Relaxed point defects in SrNb2O4 (Pbcm)

Each is one defect in a periodic cell, named by the atoms that it adds and removes. Nearby atoms may have rearranged, and its site needn't be the most stable one. Unless it was free, the lattice is the bulk crystal's, which may come from another functional.

One interstitial Nb atom (Nb33O64Sr16, charge -3), loosely relaxed in r2SCAN:
113
Lattice="0 0 -11.7577 10.1831 0 -5.8788 0 -12.5365 0" pbc="T T T"
O 10.137 -1.791 -17.563
Nb 9.38 -9.505 -16.205
Sr 9.026 -6.271 -16.059
O 7.589 -1.816 -16.114
O 5.117 -10.786 -14.687
Nb 6.877 -9.413 -14.704
O 10.144 -1.805 -14.677
O 10.117 -4.459 -14.619
Nb 8.404 -3.115 -14.631
O 7.419 -6.47 -14.382
O 7.692 -10.762 -13.26
Nb 9.412 -9.475 -13.252
Nb 4.285 -9.427 -13.253
O 2.622 -8.087 -13.249
Sr 5.372 -6.307 -13.223
O 2.503 -4.43 -13.166
Nb 5.887 -3.063 -13.166
O 2.461 -1.801 -13.159
O 7.558 -1.762 -13.158
Sr 9.222 -0.055 -13.214
Sr 4.073 -0.044 -13.215
O 7.541 -4.305 -13.118
Nb 8.054 -7.324 -12.832
O 5.06 -10.825 -11.814
Nb 6.85 -9.485 -11.778
Nb 1.758 -9.441 -11.786
O 5.037 -8.152 -11.691
O 0.043 -8.104 -11.745
O 10.13 -4.459 -11.716
O 5.019 -4.428 -11.693
Nb 3.324 -3.126 -11.692
Nb 8.414 -3.103 -11.69
O 5.025 -1.773 -11.667
O 10.145 -1.79 -11.674
O 7.727 -8.113 -10.412
Sr 1.005 -12.517 -10.331
Sr 6.096 -12.472 -10.292
O 2.619 -10.797 -10.332
Nb 4.272 -9.496 -10.293
Nb 9.386 -9.476 -10.306
O 2.592 -8.156 -10.311
O 7.756 -10.801 -10.246
Sr 4.081 -6.274 -10.178
O 2.48 -4.476 -10.227
O 7.578 -4.425 -10.211
Nb 0.794 -3.181 -10.231
Nb 5.891 -3.152 -10.224
O 2.486 -1.862 -10.214
O 7.583 -1.825 -10.209
Sr 9.208 -6.205 -10.142
O 0.068 -10.853 -8.889
Nb 1.772 -9.473 -8.855
Nb 6.857 -9.418 -8.854
O 0.108 -8.158 -8.905
O 5.148 -8.084 -8.851
O 5.141 -10.784 -8.791
Nb 3.326 -3.149 -8.759
Nb 8.428 -3.117 -8.757
O 5.037 -1.792 -8.794
O 10.146 -1.789 -8.789
O 5.048 -4.483 -8.733
O 10.149 -4.458 -8.714
O 2.606 -10.734 -7.363
O 7.692 -10.718 -7.403
Nb 4.29 -9.403 -7.37
Nb 9.384 -9.389 -7.375
O 2.607 -8.123 -7.376
O 7.714 -8.09 -7.386
Sr 0.979 -6.353 -7.376
Sr 6.13 -6.336 -7.329
O 2.486 -4.437 -7.286
O 7.584 -4.411 -7.291
Nb 0.792 -3.113 -7.291
Nb 5.893 -3.095 -7.299
O 2.47 -1.822 -7.296
O 7.561 -1.792 -7.296
Sr 4.085 -0.057 -7.333
Sr 9.168 -0.04 -7.341
O 0.075 -10.834 -5.866
O 5.133 -10.792 -5.938
Nb 6.851 -9.46 -5.926
Nb 1.76 -9.442 -5.902
O 0.013 -8.084 -5.875
O 5.143 -8.091 -5.88
O 5.054 -4.466 -5.863
O 10.124 -4.468 -5.847
Nb 3.326 -3.137 -5.827
Nb 8.426 -3.107 -5.83
O 5.034 -1.781 -5.813
O 7.723 -10.795 -4.471
O 7.699 -8.227 -4.523
Sr 4.107 -6.258 -4.459
Sr 1.002 -12.496 -4.363
Sr 6.09 -12.472 -4.38
O 2.616 -10.762 -4.427
Nb 4.285 -9.477 -4.437
O 2.598 -8.133 -4.447
O 2.487 -4.466 -4.352
O 7.568 -4.371 -4.393
Nb 0.803 -3.167 -4.356
Nb 5.89 -3.132 -4.365
O 2.491 -1.844 -4.362
Nb 1.757 -9.416 -2.967
O 0.06 -8.064 -2.967
O 5.072 -8.128 -3.025
O 0.053 -10.767 -2.915
O 5.013 -4.401 -2.907
Nb 3.322 -3.115 -2.889
O 5.035 -1.768 -2.922
O 2.571 -10.724 -1.515
Sr 0.989 -6.333 -1.378
Nb 0.803 -3.099 -1.41
O 0.056 -10.79 -0.08

One interstitial Nb atom (Nb33O64Sr16, charge +2, atomic moments summing to 2.5 μB), loosely relaxed in r2SCAN:
113
Lattice="0 0 -11.7577 10.1831 0 -5.8788 0 -12.5365 0" pbc="T T T"
O 10.123 -1.795 -17.593
Nb 9.343 -9.462 -16.166
Sr 9.062 -6.237 -16.151
O 7.658 -10.724 -16.148
O 5.111 -10.735 -14.678
Nb 6.812 -9.378 -14.701
O 10.108 -4.475 -14.676
Nb 8.398 -3.168 -14.675
O 10.1 -1.811 -14.702
Sr 5.652 -6.314 -13.367
O 2.572 -10.7 -13.237
O 7.657 -10.628 -13.218
Nb 4.251 -9.386 -13.236
Nb 9.351 -9.338 -13.234
O 2.586 -8.087 -13.222
O 7.669 -7.927 -13.174
Nb 5.876 -3.13 -13.213
O 7.559 -1.865 -13.199
Sr 4.078 -0.053 -13.207
Sr 9.117 -0.034 -13.229
O 7.551 -4.572 -13.133
O 5.132 -10.728 -11.786
Nb 1.732 -9.428 -11.756
Nb 6.814 -9.353 -11.761
O 5.002 -4.479 -11.776
O 10.173 -4.474 -11.773
O 0.005 -8.102 -11.698
O 5.062 -8.072 -11.739
Nb 8.434 -3.166 -11.743
Nb 3.318 -3.135 -11.747
O 5.053 -1.814 -11.723
O 10.119 -1.8 -11.737
Nb 7.87 -6.25 -11.507
Sr 0.98 -12.505 -10.268
Sr 6.132 -12.497 -10.286
O 2.592 -10.738 -10.29
O 7.693 -10.658 -10.307
Nb 4.259 -9.444 -10.296
Nb 9.371 -9.378 -10.289
O 2.566 -8.129 -10.295
O 7.707 -7.995 -10.294
O 2.457 -4.464 -10.281
O 7.609 -4.55 -10.273
Nb 0.784 -3.166 -10.273
Nb 5.886 -3.191 -10.281
O 2.479 -1.86 -10.278
O 7.589 -1.901 -10.276
Sr 4.08 -6.231 -10.248
O 0.01 -8.081 -8.882
O 5.117 -8.066 -8.856
O 5.046 -1.803 -8.856
O 0.004 -10.743 -8.779
O 5.135 -10.731 -8.814
Nb 1.731 -9.419 -8.831
Nb 6.837 -9.377 -8.824
O 5.037 -4.471 -8.784
O 10.177 -4.464 -8.772
Nb 8.439 -3.172 -8.801
Nb 3.324 -3.135 -8.815
O 10.124 -1.798 -8.837
Sr 1.025 -6.306 -7.593
O 2.576 -10.686 -7.359
O 7.669 -10.688 -7.375
Nb 4.271 -9.372 -7.369
O 2.593 -8.088 -7.37
Sr 6.167 -6.304 -7.433
Nb 5.893 -3.087 -7.353
O 2.467 -1.813 -7.352
O 7.575 -1.822 -7.358
Sr 4.073 -0.043 -7.375
Nb 9.358 -9.381 -7.343
O 7.688 -8.107 -7.33
O 2.485 -4.414 -7.341
O 7.586 -4.399 -7.319
Nb 0.795 -3.098 -7.346
Sr 9.171 -0.048 -7.348
O 0.002 -10.705 -5.905
O 5.109 -10.746 -5.922
Nb 1.738 -9.4 -5.902
Nb 6.824 -9.424 -5.891
O 5.133 -8.075 -5.888
O 0.064 -8.033 -5.916
O 10.103 -4.459 -5.872
O 5.055 -4.445 -5.934
Nb 3.328 -3.123 -5.885
Nb 8.408 -3.118 -5.86
O 5.036 -1.784 -5.86
Sr 4.201 -6.216 -4.558
Sr 0.983 -12.48 -4.425
Sr 6.061 -12.495 -4.412
O 2.576 -10.708 -4.424
Nb 4.255 -9.443 -4.435
O 2.566 -8.059 -4.424
O 7.646 -8.138 -4.425
Sr 0.699 -6.305 -4.361
O 2.466 -4.488 -4.413
O 7.535 -4.446 -4.405
Nb 0.8 -3.137 -4.401
Nb 5.879 -3.15 -4.412
O 7.57 -1.854 -4.372
O 2.492 -1.84 -4.407
O 5.069 -8.093 -3.026
O 5.003 -4.451 -2.953
O 0.016 -10.721 -2.933
Nb 1.737 -9.406 -2.934
O 0.054 -8.06 -2.894
Nb 3.317 -3.127 -2.937
O 5.038 -1.805 -2.948
O 2.484 -4.422 -1.465
Nb 0.796 -3.094 -1.455
O 2.473 -1.816 -1.46
Sr 0.989 -6.305 -1.204
O 0.017 -10.762 -0.025

One interstitial Nb atom (Nb33O64Sr16, charge -2, atomic moments summing to 0.7 μB), loosely relaxed in r2SCAN:
113
Lattice="0 0 -11.7577 10.1831 0 -5.8788 0 -12.5365 0" pbc="T T T"
O 10.132 -1.797 -17.564
Nb 9.376 -9.501 -16.199
Sr 9.035 -6.264 -16.079
O 7.584 -1.823 -16.114
O 5.111 -10.781 -14.69
Nb 6.869 -9.427 -14.712
O 10.14 -1.812 -14.681
O 10.114 -4.468 -14.618
Nb 8.399 -3.121 -14.632
O 7.505 -6.49 -14.336
O 7.68 -10.787 -13.259
Nb 4.292 -9.416 -13.255
Nb 9.424 -9.533 -13.245
O 2.634 -8.068 -13.246
Sr 5.437 -6.278 -13.243
O 2.5 -4.433 -13.171
Nb 5.878 -3.056 -13.168
O 2.457 -1.805 -13.163
O 7.553 -1.768 -13.161
Sr 9.222 -0.077 -13.215
Sr 4.065 -0.043 -13.22
O 7.524 -4.305 -13.12
Nb 8.105 -7.36 -12.785
O 5.048 -10.823 -11.813
Nb 6.845 -9.52 -11.766
Nb 1.76 -9.424 -11.783
O 10.173 -8.08 -11.78
O 0.041 -8.098 -11.737
O 5.085 -8.149 -11.697
O 10.127 -4.467 -11.718
O 5.015 -4.432 -11.699
Nb 3.316 -3.128 -11.695
Nb 8.408 -3.109 -11.692
O 5.015 -1.776 -11.667
O 10.141 -1.798 -11.673
O 7.725 -8.11 -10.432
Sr 1.014 -12.52 -10.339
Sr 6.092 -12.48 -10.292
O 2.614 -10.773 -10.325
Nb 4.275 -9.487 -10.296
Nb 9.391 -9.477 -10.306
O 2.595 -8.144 -10.306
O 7.761 -10.805 -10.245
Sr 4.087 -6.264 -10.192
O 2.476 -4.48 -10.229
O 7.571 -4.43 -10.212
Nb 0.789 -3.186 -10.231
Nb 5.886 -3.154 -10.226
O 2.482 -1.868 -10.216
O 7.579 -1.832 -10.212
Sr 9.209 -6.199 -10.129
O 0.075 -10.857 -8.899
Nb 6.861 -9.416 -8.857
O 0.073 -8.153 -8.862
O 5.147 -8.081 -8.856
O 5.142 -10.775 -8.795
Nb 1.766 -9.46 -8.85
Nb 3.323 -3.149 -8.76
Nb 8.423 -3.118 -8.757
O 5.033 -1.796 -8.796
O 10.141 -1.793 -8.788
O 5.044 -4.484 -8.735
O 10.144 -4.455 -8.712
O 2.608 -10.725 -7.366
O 7.695 -10.707 -7.402
Nb 4.291 -9.397 -7.372
Nb 9.388 -9.382 -7.373
O 2.608 -8.114 -7.376
O 7.715 -8.087 -7.388
Sr 1.008 -6.333 -7.366
Sr 6.127 -6.331 -7.327
O 2.487 -4.435 -7.287
O 7.581 -4.411 -7.292
Nb 0.788 -3.114 -7.293
Nb 5.889 -3.095 -7.3
O 2.466 -1.825 -7.298
O 7.558 -1.795 -7.296
Sr 4.082 -0.058 -7.335
Sr 9.165 -0.039 -7.338
O 0.082 -10.848 -5.856
O 5.133 -10.784 -5.939
Nb 6.852 -9.455 -5.924
Nb 1.76 -9.441 -5.904
O 5.142 -8.088 -5.883
O 5.05 -4.466 -5.865
O 10.118 -4.468 -5.85
Nb 3.324 -3.136 -5.828
Nb 8.42 -3.11 -5.828
O 5.029 -1.783 -5.816
O 7.723 -10.793 -4.473
O 7.694 -8.225 -4.513
O 2.595 -8.127 -4.451
Sr 4.095 -6.252 -4.47
Sr 1.007 -12.502 -4.354
Sr 6.089 -12.476 -4.383
O 2.613 -10.752 -4.424
Nb 4.286 -9.471 -4.439
O 2.481 -4.464 -4.355
O 7.56 -4.381 -4.392
Nb 0.798 -3.17 -4.355
Nb 5.887 -3.134 -4.369
O 2.486 -1.85 -4.363
Nb 1.762 -9.403 -2.964
O 0.063 -8.062 -2.97
O 5.086 -8.118 -3.025
O 0.06 -10.754 -2.911
O 5.008 -4.405 -2.91
Nb 3.316 -3.118 -2.891
O 5.025 -1.772 -2.928
O 2.575 -10.705 -1.51
Sr 0.98 -6.328 -1.378
Nb 0.799 -3.101 -1.41
O 0.06 -10.776 -0.077

One interstitial O atom (Nb32O65Sr16, charge -2), loosely relaxed in r2SCAN:
113
Lattice="0 0 -11.7577 10.1831 0 -5.8788 0 -12.5365 0" pbc="T T T"
O 7.7 -10.703 -16.165
Nb 9.377 -9.423 -16.165
O 7.683 -8.098 -16.165
Sr 9.159 -6.211 -16.167
O 5.144 -10.737 -14.66
Nb 6.851 -9.379 -14.693
O 5.062 -4.47 -14.677
O 10.144 -4.479 -14.69
Nb 8.437 -3.124 -14.696
O 10.134 -1.801 -14.691
O 7.71 -8.018 -13.258
O 7.591 -4.453 -13.266
O 2.604 -10.671 -13.237
O 7.687 -10.62 -13.194
Nb 4.294 -9.354 -13.226
Nb 9.387 -9.317 -13.228
O 2.632 -8.056 -13.209
Sr 6.076 -6.301 -13.223
Nb 5.905 -3.114 -13.226
O 7.588 -1.851 -13.185
Sr 4.104 -0.034 -13.132
Sr 9.09 -0.016 -12.778
O 5.175 -10.703 -11.77
Nb 1.755 -9.401 -11.757
Nb 6.837 -9.29 -11.758
O 5.021 -4.506 -11.802
O 10.179 -4.541 -11.815
Nb 8.439 -3.235 -11.759
Nb 3.337 -3.129 -11.753
O 0.052 -8.04 -11.711
O 5.098 -8.019 -11.733
O 10.18 -1.941 -11.737
O 5.082 -1.826 -11.716
Sr 0.854 -12.489 -10.291
Sr 6.472 -12.509 -10.297
O 8.855 -12.532 -10.306
O 2.588 -10.742 -10.287
O 7.627 -10.467 -10.282
Nb 4.282 -9.431 -10.286
Nb 9.387 -9.35 -10.286
O 2.587 -8.121 -10.287
O 7.678 -7.994 -10.286
Sr 4.059 -6.225 -10.288
Sr 9.246 -6.218 -10.288
O 7.547 -4.577 -10.29
O 2.469 -4.452 -10.291
Nb 5.883 -3.254 -10.29
Nb 0.803 -3.153 -10.292
O 7.546 -2.077 -10.288
O 2.483 -1.828 -10.29
O 0.052 -8.04 -8.863
O 5.081 -1.826 -8.863
O 0.031 -10.711 -8.77
O 5.175 -10.703 -8.805
Nb 1.755 -9.401 -8.817
Nb 6.836 -9.289 -8.813
O 5.097 -8.018 -8.841
O 5.021 -4.506 -8.777
O 10.18 -4.541 -8.766
Nb 8.438 -3.236 -8.819
Nb 3.337 -3.13 -8.829
O 10.177 -1.938 -8.847
Sr 9.083 -0.016 -7.809
O 7.687 -10.62 -7.378
O 2.633 -8.055 -7.365
Sr 1.026 -6.309 -7.393
Sr 6.075 -6.301 -7.353
O 2.523 -4.432 -7.365
Nb 0.823 -3.131 -7.361
Nb 5.904 -3.115 -7.354
O 7.587 -1.851 -7.395
Sr 4.106 -0.034 -7.444
O 2.604 -10.672 -7.338
Nb 4.294 -9.354 -7.347
Nb 9.386 -9.318 -7.343
O 7.71 -8.018 -7.313
O 7.59 -4.454 -7.313
O 2.494 -1.814 -7.345
O 5.143 -10.737 -5.914
O 0.094 -10.609 -5.904
Nb 6.851 -9.379 -5.878
Nb 1.777 -9.346 -5.878
O 0.069 -7.997 -5.864
O 5.062 -4.47 -5.902
O 10.143 -4.478 -5.891
Nb 3.35 -3.139 -5.886
Nb 8.436 -3.124 -5.885
O 5.056 -1.776 -5.87
O 10.133 -1.799 -5.891
O 5.141 -8.044 -5.846
Sr 0.967 -12.502 -4.414
Sr 6.11 -12.478 -4.41
O 2.601 -10.671 -4.408
Nb 4.298 -9.424 -4.407
O 2.631 -8.074 -4.408
Sr 4.133 -6.217 -4.409
O 2.523 -4.485 -4.412
O 7.576 -4.439 -4.411
Nb 0.831 -3.241 -4.412
Nb 5.904 -3.15 -4.411
O 2.492 -1.889 -4.411
O 7.591 -1.837 -4.41
O 0.069 -7.997 -2.952
O 5.141 -8.044 -2.969
O 5.056 -1.776 -2.951
O 0.092 -10.611 -2.912
Nb 1.777 -9.347 -2.938
Nb 3.349 -3.139 -2.938
O 2.522 -4.43 -1.458
Nb 0.822 -3.129 -1.463
O 2.493 -1.815 -1.477
Sr 1.026 -6.308 -1.427
O 0.031 -10.711 -0.046

One interstitial O atom (Nb32O65Sr16, charge -4), loosely relaxed in r2SCAN:
113
Lattice="0 0 -11.7577 10.1831 0 -5.8788 0 -12.5365 0" pbc="T T T"
O 7.741 -10.712 -16.093
Nb 9.419 -9.41 -16.144
Sr 9.162 -6.235 -16.072
O 5.153 -10.743 -14.655
Nb 6.889 -9.279 -14.688
O 10.122 -4.455 -14.678
Nb 8.407 -3.107 -14.724
O 10.116 -1.77 -14.742
O 7.962 -7.731 -13.597
Sr 3.965 -0.034 -13.359
O 7.558 -4.389 -13.263
Nb 5.868 -3.089 -13.261
O 7.543 -1.775 -13.254
Sr 9.144 -12.469 -13.219
O 7.724 -10.522 -13.205
Nb 4.31 -9.402 -13.172
Nb 9.428 -9.247 -13.245
O 2.635 -8.049 -13.173
Sr 6.061 -6.319 -13.245
Nb 7.091 -8.956 -11.939
O 4.648 -11.018 -11.829
O 0.063 -10.75 -11.755
O 5.017 -4.467 -11.81
O 10.107 -4.466 -11.821
Nb 3.307 -3.143 -11.793
Nb 8.399 -3.121 -11.792
O 5.006 -1.802 -11.782
O 10.114 -1.781 -11.76
Nb 1.76 -9.388 -11.727
O 0.072 -8.007 -11.689
O 5.033 -8.021 -11.692
O 6.204 -10.008 -10.469
Sr 6.143 -12.379 -10.417
Sr 0.96 -12.485 -10.326
Nb 4.269 -9.561 -10.303
Sr 4.086 -6.283 -10.285
Sr 9.14 -6.283 -10.319
O 2.461 -4.469 -10.316
O 7.542 -4.458 -10.333
Nb 0.779 -3.165 -10.319
Nb 5.867 -3.159 -10.328
O 2.466 -1.854 -10.322
O 7.556 -1.861 -10.317
O 2.551 -10.73 -10.234
Nb 9.375 -9.545 -10.204
O 2.617 -8.15 -10.244
O 7.774 -8.147 -10.043
O 8.144 -11.226 -9.68
O 0.17 -8.007 -8.879
Nb 8.397 -3.152 -8.861
Nb 3.314 -3.139 -8.856
O 5.022 -1.802 -8.874
O 10.116 -1.822 -8.886
O 0.064 -10.743 -8.782
Nb 1.777 -9.405 -8.778
O 5.17 -8.168 -8.828
O 5.026 -4.486 -8.827
O 10.111 -4.496 -8.83
Nb 6.957 -9.586 -8.704
O 5.068 -10.886 -8.63
Sr 9.096 -0.005 -7.546
Sr 6.115 -6.383 -7.406
O 2.471 -4.419 -7.382
O 7.56 -4.44 -7.383
Nb 0.78 -3.089 -7.376
Nb 5.871 -3.116 -7.388
O 2.459 -1.819 -7.381
O 7.546 -1.832 -7.385
O 2.594 -10.696 -7.294
Nb 4.304 -9.41 -7.315
Nb 9.422 -9.365 -7.269
O 2.659 -8.073 -7.327
O 7.722 -8.121 -7.282
Sr 1.016 -6.33 -7.318
Sr 4.063 -0.062 -7.322
O 7.723 -10.703 -7.132
O 0.076 -10.753 -5.903
O 5.03 -4.491 -5.941
O 10.108 -4.491 -5.917
Nb 3.314 -3.143 -5.911
Nb 8.404 -3.141 -5.916
O 5.035 -1.803 -5.876
O 10.105 -1.798 -5.903
O 5.133 -10.764 -5.846
Nb 1.77 -9.392 -5.839
Nb 6.858 -9.395 -5.802
O 5.146 -8.058 -5.849
O 0.108 -8.014 -5.788
O 7.705 -8.064 -4.472
O 2.458 -4.476 -4.451
Sr 0.956 -12.455 -4.404
Sr 6.127 -12.448 -4.381
O 2.617 -10.73 -4.359
Nb 4.291 -9.429 -4.373
O 2.609 -8.09 -4.383
Sr 4.099 -6.241 -4.427
O 7.557 -4.451 -4.428
Nb 0.777 -3.177 -4.446
Nb 5.879 -3.168 -4.447
O 2.464 -1.849 -4.442
O 7.567 -1.84 -4.448
O 5.113 -8.018 -2.975
Nb 3.304 -3.147 -2.98
O 5.021 -1.803 -3.014
Nb 1.78 -9.36 -2.903
O 0.046 -8.058 -2.918
O 5.025 -4.467 -2.95
O 0.206 -10.728 -2.795
O 2.542 -10.651 -1.479
Sr 0.983 -6.332 -1.468
O 2.47 -4.436 -1.502
Nb 0.768 -3.122 -1.505
O 2.431 -1.84 -1.507

One interstitial O atom (Nb32O65Sr16, charge -3, atomic moments summing to 0.8 μB), loosely relaxed in r2SCAN:
113
Lattice="0 0 -11.7577 10.1831 0 -5.8788 0 -12.5365 0" pbc="T T T"
Nb 9.411 -9.414 -16.15
O 7.729 -10.711 -16.106
Sr 9.156 -6.234 -16.09
Nb 6.885 -9.303 -14.703
O 10.116 -4.452 -14.682
Nb 8.403 -3.111 -14.724
O 10.111 -1.773 -14.745
O 5.168 -10.722 -14.649
O 7.935 -7.764 -13.572
Sr 3.968 -0.032 -13.355
Sr 6.063 -6.318 -13.25
O 7.556 -4.39 -13.264
Nb 5.866 -3.09 -13.26
O 7.546 -1.782 -13.256
Sr 9.137 -12.472 -13.21
O 7.73 -10.515 -13.197
Nb 4.315 -9.39 -13.176
Nb 9.429 -9.25 -13.247
O 2.638 -8.051 -13.178
Nb 7.116 -8.947 -11.903
O 4.662 -10.996 -11.842
O 0.064 -10.746 -11.757
O 5.018 -4.469 -11.81
O 10.109 -4.463 -11.821
Nb 3.306 -3.143 -11.791
Nb 8.398 -3.124 -11.791
O 5.006 -1.807 -11.781
O 10.113 -1.783 -11.759
Nb 1.76 -9.389 -11.729
O 0.069 -8.014 -11.69
O 5.037 -8.02 -11.689
O 6.2 -10.009 -10.46
Sr 6.146 -12.379 -10.409
Sr 0.956 -12.486 -10.333
Nb 4.265 -9.558 -10.299
Sr 4.079 -6.282 -10.284
Sr 9.165 -6.281 -10.309
O 2.458 -4.468 -10.318
O 7.546 -4.461 -10.331
Nb 0.776 -3.165 -10.319
Nb 5.867 -3.162 -10.324
O 2.464 -1.857 -10.323
O 7.556 -1.868 -10.316
O 2.55 -10.731 -10.239
Nb 9.378 -9.542 -10.198
O 2.614 -8.148 -10.246
O 7.773 -8.133 -10.022
O 8.147 -11.225 -9.677
O 0.155 -8.01 -8.882
Nb 8.399 -3.156 -8.858
Nb 3.313 -3.139 -8.855
O 5.023 -1.806 -8.872
O 10.118 -1.828 -8.886
O 0.056 -10.748 -8.784
Nb 1.77 -9.407 -8.784
O 5.166 -8.164 -8.826
O 5.026 -4.486 -8.826
O 10.116 -4.491 -8.828
Nb 6.954 -9.586 -8.699
O 5.062 -10.882 -8.628
Sr 9.095 -0.006 -7.553
Sr 6.12 -6.383 -7.405
O 2.468 -4.416 -7.383
O 7.562 -4.439 -7.38
Nb 0.776 -3.087 -7.377
Nb 5.873 -3.117 -7.386
O 2.458 -1.821 -7.381
O 7.549 -1.84 -7.386
O 2.591 -10.694 -7.296
Nb 4.299 -9.407 -7.318
Nb 9.426 -9.366 -7.274
O 2.653 -8.074 -7.333
O 7.724 -8.122 -7.276
Sr 1.012 -6.33 -7.33
Sr 4.063 -0.061 -7.321
O 7.728 -10.702 -7.134
O 0.075 -10.752 -5.9
O 5.141 -8.058 -5.851
O 5.029 -4.488 -5.942
O 10.106 -4.485 -5.919
Nb 3.313 -3.141 -5.912
Nb 8.405 -3.142 -5.914
O 5.035 -1.808 -5.877
O 10.106 -1.803 -5.905
O 5.131 -10.756 -5.845
Nb 1.77 -9.389 -5.842
Nb 6.856 -9.398 -5.813
O 0.107 -8.009 -5.796
O 7.7 -8.077 -4.463
O 2.46 -4.469 -4.451
O 7.563 -1.847 -4.451
Sr 0.96 -12.452 -4.4
Sr 6.12 -12.455 -4.389
O 2.624 -10.727 -4.362
Nb 4.293 -9.424 -4.373
O 2.612 -8.09 -4.386
Sr 4.097 -6.238 -4.433
O 7.556 -4.448 -4.43
Nb 0.78 -3.175 -4.446
Nb 5.876 -3.171 -4.445
O 2.467 -1.85 -4.441
O 5.12 -8.02 -2.978
Nb 3.307 -3.145 -2.977
O 5.021 -1.805 -3.014
Nb 1.782 -9.358 -2.907
O 0.052 -8.058 -2.918
O 5.026 -4.467 -2.948
O 0.212 -10.727 -2.793
O 2.552 -10.644 -1.483
Sr 0.987 -6.332 -1.46
O 2.47 -4.43 -1.505
Nb 0.77 -3.121 -1.502
O 2.433 -1.841 -1.508

Sr in place of one Nb atom (Nb31O64Sr17, charge +1), loosely relaxed in r2SCAN:
112
Lattice="0 0 -11.7577 10.1831 0 -5.8788 0 -12.5365 0" pbc="T T T"
O 10.132 -1.799 -17.605
Sr 9.153 -6.214 -16.151
O 7.651 -10.716 -16.145
Nb 9.288 -9.445 -16.142
O 7.649 -8.124 -16.149
O 5.183 -10.741 -14.71
Nb 6.852 -9.405 -14.689
O 5.047 -4.477 -14.661
O 10.133 -4.478 -14.663
Nb 8.426 -3.136 -14.693
O 10.137 -1.797 -14.719
Nb 4.37 -9.36 -13.313
O 7.7 -10.68 -13.209
Nb 9.389 -9.373 -13.223
O 7.709 -8.093 -13.207
Sr 6.104 -6.298 -13.219
O 7.586 -4.419 -13.224
Nb 5.892 -3.103 -13.223
O 7.569 -1.817 -13.219
Sr 4.121 -0.07 -13.239
Sr 9.177 -0.064 -13.214
O 5.13 -10.729 -11.805
Sr 1.731 -9.44 -11.842
Nb 6.847 -9.409 -11.75
O 5.047 -4.48 -11.785
O 10.138 -4.484 -11.781
Nb 3.335 -3.138 -11.752
Nb 8.428 -3.142 -11.751
O 5.126 -8.093 -11.748
O 5.049 -1.804 -11.722
O 10.138 -1.798 -11.719
Sr 0.993 -12.505 -10.28
Sr 6.095 -12.515 -10.299
O 7.725 -10.733 -10.289
Nb 9.402 -9.444 -10.26
O 7.714 -8.135 -10.29
Sr 4.099 -6.224 -10.284
Sr 9.191 -6.216 -10.272
O 2.477 -4.466 -10.287
O 7.572 -4.47 -10.284
Nb 0.797 -3.176 -10.283
Nb 5.892 -3.181 -10.285
O 2.488 -1.861 -10.282
O 7.583 -1.863 -10.28
Nb 4.312 -9.461 -10.227
O 2.699 -10.785 -10.101
O 2.686 -8.146 -10.117
O 0.044 -8.095 -8.859
O 5.174 -10.753 -8.769
O 0.027 -10.736 -8.796
Nb 1.801 -9.43 -8.768
Nb 6.841 -9.413 -8.842
O 5.164 -8.077 -8.832
O 5.043 -4.484 -8.787
O 10.142 -4.486 -8.779
Nb 3.332 -3.145 -8.816
Nb 8.426 -3.146 -8.812
O 5.045 -1.806 -8.849
O 10.134 -1.8 -8.843
O 7.635 -10.687 -7.361
O 7.638 -8.104 -7.364
Sr 1.009 -6.308 -7.367
Sr 4.072 -0.069 -7.381
Sr 9.149 -0.077 -7.352
O 2.607 -10.692 -7.311
Nb 4.306 -9.377 -7.339
Nb 9.235 -9.371 -7.311
O 2.612 -8.105 -7.325
Sr 6.078 -6.287 -7.343
O 2.49 -4.424 -7.343
O 7.582 -4.424 -7.342
Nb 0.798 -3.105 -7.343
Nb 5.886 -3.107 -7.346
O 2.474 -1.824 -7.346
O 7.56 -1.826 -7.345
O 5.139 -10.768 -5.922
O 9.986 -10.79 -5.876
O 0.037 -10.748 -5.886
Nb 1.74 -9.41 -5.908
Nb 6.803 -9.406 -5.872
O 5.136 -8.046 -5.866
O 10.005 -8.038 -5.874
O 5.04 -4.481 -5.9
O 10.135 -4.478 -5.899
Nb 3.332 -3.142 -5.876
Nb 8.424 -3.142 -5.873
O 5.038 -1.801 -5.855
O 0.04 -8.071 -5.84
O 2.63 -10.706 -4.484
Nb 4.334 -9.438 -4.46
O 2.63 -8.125 -4.507
Sr 1.016 -12.513 -4.378
Sr 6.091 -12.528 -4.434
Sr 4.088 -6.205 -4.381
O 2.476 -4.46 -4.402
O 7.562 -4.458 -4.403
Nb 0.799 -3.177 -4.403
Nb 5.888 -3.175 -4.407
O 2.492 -1.857 -4.406
O 7.583 -1.859 -4.406
Nb 1.883 -9.375 -3.082
O 5.192 -8.061 -3.006
O 5.049 -1.8 -2.969
O 0.083 -8.114 -2.896
Nb 3.335 -3.136 -2.933
O 0.111 -10.679 -2.829
O 2.731 -10.697 -1.739
O 2.722 -8.018 -1.717
O 2.492 -4.415 -1.464
Nb 0.8 -3.1 -1.463
O 2.481 -1.812 -1.464
Sr 1.016 -6.3 -1.441
